Relaxed crystal structures

ZrCu2Zn3 (P6/mmm), relaxed in r2SCAN+rVV10:
{"group": "P6/mmm", "cell": {"a": 4.93, "c": 4.086}, "sites": [["Zr", "1a", 0, 0, 0], ["Cu", "2c", "1/3", "2/3", 0], ["Zn", "3g", 0.5, 0, 0.5]]}

Sc3Mg2Zr (P4/mmm), relaxed in r2SCAN+rVV10:
{"group": "P4/mmm", "cell": {"a": 3.271, "c": 13.179}, "sites": [["Sc", "1a", 0, 0, 0], ["Sc", "2g", 0, 0, 0.3355], ["Mg", "2h", 0.5, 0.5, 0.1648], ["Zr", "1d", 0.5, 0.5, 0.5]]}

ZrCo3B2 (P6/mmm), relaxed in r2SCAN+rVV10:
{"group": "P6/mmm", "cell": {"a": 4.822, "c": 3.003}, "sites": [["Zr", "1a", 0, 0, 0], ["Co", "3g", 0.5, 0, 0.5], ["B", "2c", "1/3", "2/3", 0]]}

ZrNi2Zn3 (P6/mmm), relaxed in r2SCAN+rVV10:
{"group": "P6/mmm", "cell": {"a": 4.862, "c": 4.053}, "sites": [["Zr", "1a", 0, 0, 0], ["Ni", "2c", "1/3", "2/3", 0], ["Zn", "3g", 0.5, 0, 0.5]]}

ZrCu3Si2 (C2/m), relaxed in r2SCAN+rVV10:
{"group": "C2/m", "cell": {"a": 14.048, "b": 3.764, "c": 7.038, "beta": 116.54}, "sites": [["Zr", "4i", 0.1455, 0, 0.0631], ["Cu", "4i", 0.0423, 0, 0.3785], ["Cu", "4i", 0.3129, 0, 0.5411], ["Cu", "4i", 0.3992, 0, 0.3048], ["Si", "4i", 0.1998, 0, 0.7092], ["Si", "4i", 0.4801, 0, 0.8268]]}

ZrTi3As2 (I4mm), relaxed in r2SCAN+rVV10:
{"group": "I4mm", "cell": {"a": 3.716, "c": 14.533}, "sites": [["Zr", "2a", 0, 0, 0], ["Ti", "2a", 0, 0, 0.358], ["Ti", "4b", 0, 0.5, 0.1829], ["As", "2a", 0, 0, 0.5488], ["As", "2a", 0, 0, 0.8138]]}

ZrNi3Ge2 (C2/m), relaxed in r2SCAN+rVV10:
{"group": "C2/m", "cell": {"a": 15.277, "b": 3.731, "c": 9.117, "beta": 108.25}, "sites": [["Zr", "2a", 0, 0, 0], ["Zr", "4i", 0.1537, 0, 0.697], ["Ni", "2d", 0, 0.5, 0.5], ["Ni", "4i", 0.0408, 0, 0.3419], ["Ni", "4i", 0.2135, 0, 0.3928], ["Ni", "4i", 0.3168, 0, 0.0274], ["Ni", "4i", 0.3836, 0, 0.8055], ["Ge", "4i", 0.1988, 0, 0.1343], ["Ge", "4i", 0.3609, 0, 0.5426], ["Ge", "4i", 0.4599, 0, 0.2124]]}

ZrIr3Si2 (C2/m), relaxed in r2SCAN+rVV10:
{"group": "C2/m", "cell": {"a": 15.674, "b": 3.873, "c": 9.569, "beta": 108.65}, "sites": [["Zr", "2a", 0, 0, 0], ["Zr", "4i", 0.1557, 0, 0.6858], ["Ir", "2d", 0, 0.5, 0.5], ["Ir", "4i", 0.0377, 0, 0.322], ["Ir", "4i", 0.2207, 0, 0.3889], ["Ir", "4i", 0.322, 0, 0.0437], ["Ir", "4i", 0.3812, 0, 0.8059], ["Si", "4i", 0.1971, 0, 0.1293], ["Si", "4i", 0.3634, 0, 0.5509], ["Si", "4i", 0.4591, 0, 0.2206]]}

ZrCo3Si2 (C2/m), relaxed in r2SCAN+rVV10:
{"group": "C2/m", "cell": {"a": 14.788, "b": 3.66, "c": 8.903, "beta": 108.08}, "sites": [["Zr", "2a", 0, 0, 0], ["Zr", "4i", 0.1551, 0, 0.6937], ["Co", "2d", 0, 0.5, 0.5], ["Co", "4i", 0.046, 0, 0.3345], ["Co", "4i", 0.2146, 0, 0.3939], ["Co", "4i", 0.3214, 0, 0.0286], ["Co", "4i", 0.3788, 0, 0.8042], ["Si", "4i", 0.2012, 0, 0.1356], ["Si", "4i", 0.3615, 0, 0.5477], ["Si", "4i", 0.4643, 0, 0.2234]]}
